Relaxed structures from a DFT study of the aqueous equilibrium [Co(H2O)6]²⁺ + C5H10NO2S⁻ ⇌ [Co(C5H10NO2S)(H2O)3]⁺ + 3 H2O; ligand, in any protonation state: L-methioninate

They can include metastable forms and fragments. Learned potentials proposed many of the starting structures.

A dissolved species (5 C, 1 Co, 16 H, 1 N, 5 O and 1 S atoms, charge +1, quartet), relaxed in B3LYP-D4 in a continuum of water:
29
pbc="F F F"
Co 1.065 0.25 0.487
N 0.4 -1.124 -0.984
C -0.327 -0.352 -2.014
C -1.808 -0.159 -1.635
C -2.13 0.893 -0.573
S -1.355 0.705 1.068
C -2.067 -0.855 1.65
C 0.36 1.014 -2.203
O 1.023 1.46 -1.202
O 0.205 1.624 -3.275
H -0.172 -1.907 -0.659
H 1.238 -1.542 -1.396
H -0.298 -0.88 -2.979
H -2.216 -1.139 -1.341
H -2.351 0.139 -2.545
H -1.822 1.898 -0.899
H -3.217 0.929 -0.405
H -3.162 -0.762 1.686
H -1.682 -1.018 2.667
H -1.778 -1.697 1.009
O 1.352 -1.152 2.063
O 1.674 1.875 1.734
O 3.167 -0.096 0.041
H 0.621 -1.671 2.434
H 1.884 -0.863 2.822
H 2.611 2.118 1.654
H 1.507 1.797 2.687
H 3.489 0.484 -0.668
H 3.787 0.03 0.777

A dissolved species (5 C, 1 Co, 18 H, 1 N, 6 O and 1 S atoms, charge +1, quartet), relaxed in B3LYP-D4 in a continuum of water:
32
pbc="F F F"
Co 0.107 -1.008 0.753
N -0.659 0.965 1.017
C -1.148 1.861 -0.059
C -0.154 1.969 -1.225
C -0.066 0.777 -2.177
S 0.823 -0.703 -1.589
C 2.529 -0.103 -1.502
C -2.572 1.504 -0.539
O -3.128 0.45 -0.099
O -3.104 2.312 -1.333
H 0.102 1.456 1.496
H -1.394 0.872 1.723
H -1.247 2.876 0.36
H 0.84 2.218 -0.82
H -0.458 2.837 -1.83
H 0.441 1.076 -3.107
H -1.064 0.408 -2.46
H 3.138 -0.936 -1.126
H 2.614 0.75 -0.817
H 2.864 0.177 -2.511
O 1.983 -0.534 1.695
O -0.508 -1.449 2.804
O -1.781 -1.729 0.179
O 0.961 -2.99 0.647
H 0.518 -3.615 0.05
H -1.86 -2.245 -0.637
H 0.016 -0.984 3.476
H 2.248 0.4 1.693
H -1.434 -1.241 3.011
H 2.754 -1.018 1.357
H -2.36 -0.908 0.063
H 1 -3.442 1.506

A dissolved species (5 C, 1 Co, 14 H, 1 N, 4 O and 1 S atoms, charge +1, quartet), relaxed in B3LYP-D4 in a continuum of water:
26
pbc="F F F"
Co 0.84 -0.169 -1.172
N -0.509 -1.474 -0.188
C -1.806 -0.767 -0.172
C -1.899 0.201 1.023
C -1.118 1.512 0.935
S 0.689 1.419 0.682
C 1.265 0.533 2.152
C -1.972 -0.015 -1.504
O -0.883 0.266 -2.133
O -3.104 0.309 -1.888
H -0.258 -1.788 0.752
H -0.584 -2.322 -0.756
H -2.637 -1.483 -0.084
H -1.617 -0.354 1.932
H -2.957 0.479 1.148
H -1.466 2.13 0.093
H -1.274 2.099 1.852
H 2.355 0.438 2.05
H 0.814 -0.464 2.228
H 1.028 1.129 3.044
O 2.468 -1.347 -0.645
O 1.985 0.878 -2.564
H 3.34 -1.173 -1.036
H 2.622 -1.572 0.287
H 2.95 0.764 -2.539
H 1.727 0.77 -3.494

A dissolved species (5 C, 1 Co, 16 H, 1 N, 5 O and 1 S atoms, charge +1, quartet), relaxed in B3LYP-D4 in a continuum of water:
29
pbc="F F F"
Co -0.158 0.133 1.208
N -0.93 -1.242 -0.206
C 0.22 -1.804 -0.948
C 0.608 -0.915 -2.146
C 1.39 0.364 -1.845
S 0.626 1.577 -0.718
C -0.846 2.086 -1.642
C 1.417 -1.96 0.008
O 1.441 -1.178 1.022
O 2.305 -2.785 -0.268
H -1.394 -1.986 0.321
H -1.631 -0.882 -0.857
H -0.029 -2.8 -1.342
H -0.308 -0.683 -2.712
H 1.24 -1.517 -2.818
H 1.604 0.898 -2.783
H 2.359 0.138 -1.375
H -1.536 1.247 -1.798
H -0.537 2.512 -2.607
H -1.342 2.863 -1.043
O -0.794 -1.061 2.908
O -1.937 1.253 1.529
O 0.839 1.371 2.654
H -0.876 -0.58 3.747
H -0.167 -1.78 3.086
H -2.371 1.741 0.811
H -1.956 1.843 2.299
H 1.549 0.925 3.143
H 1.214 2.222 2.374

A dissolved species with 12 outer waters (5 C, 1 Co, 40 H, 1 N, 17 O and 1 S atoms, charge +1, quartet), relaxed in B3LYP-D4 in a continuum of water:
65
pbc="F F F"
Co -0.463 -0.054 0.326
N -1.351 -1.516 -0.954
C -1.848 -0.837 -2.168
C -3.268 -0.272 -1.966
C -3.411 1.002 -1.133
S -2.787 0.971 0.58
C -3.835 -0.29 1.347
C -0.878 0.293 -2.534
O -0.227 0.824 -1.582
O -0.794 0.672 -3.727
H -2.094 -2.082 -0.54
H -0.614 -2.175 -1.21
H -1.888 -1.539 -3.013
H -3.893 -1.077 -1.548
H -3.682 -0.047 -2.961
H -2.874 1.844 -1.595
H -4.472 1.288 -1.083
H -4.889 0.003 1.248
H -3.56 -0.322 2.41
H -3.673 -1.28 0.902
O -0.694 -1.033 2.171
O 0.371 1.662 1.24
O 1.516 -0.912 0.058
H -0.726 -2.017 2.088
H 0.047 -0.86 2.803
H 1.327 1.793 1.013
H 0.28 1.742 2.225
H 1.959 -0.5 -0.725
H 2.131 -0.729 0.808
O 0.052 1.736 3.931
H 0.511 0.891 4.138
H 0.55 2.421 4.402
O 2.32 4.5 -0.789
H 2.316 5.318 -0.27
H 1.369 4.228 -0.853
O 2.898 0.454 -1.864
H 3.744 0.103 -2.18
H 2.485 0.917 -2.64
O 1.239 -3.416 4.199
H 0.831 -3.775 5.001
H 0.607 -3.623 3.471
O 1.371 -0.684 3.947
H 2.125 -0.512 3.338
H 1.384 -1.653 4.144
O 3.268 -0.108 2.033
H 4.171 -0.462 2.042
H 3.329 0.785 1.629
O 1.171 -3.626 -0.172
H 1.395 -2.664 -0.118
H 2.016 -4.093 -0.095
O 1.73 1.756 -3.957
H 0.785 1.465 -3.916
H 1.708 2.704 -3.754
O -0.427 -3.733 1.999
H 0.138 -3.814 1.186
H -1.141 -4.381 1.907
O 2.938 2.083 0.388
H 2.978 1.545 -0.437
H 2.841 3.013 0.074
O -0.243 3.494 -0.824
H -0.186 3.113 0.075
H -0.212 2.677 -1.368
O -2.32 -0.41 -5.742
H -1.759 -0.054 -5.011
H -1.688 -0.748 -6.394
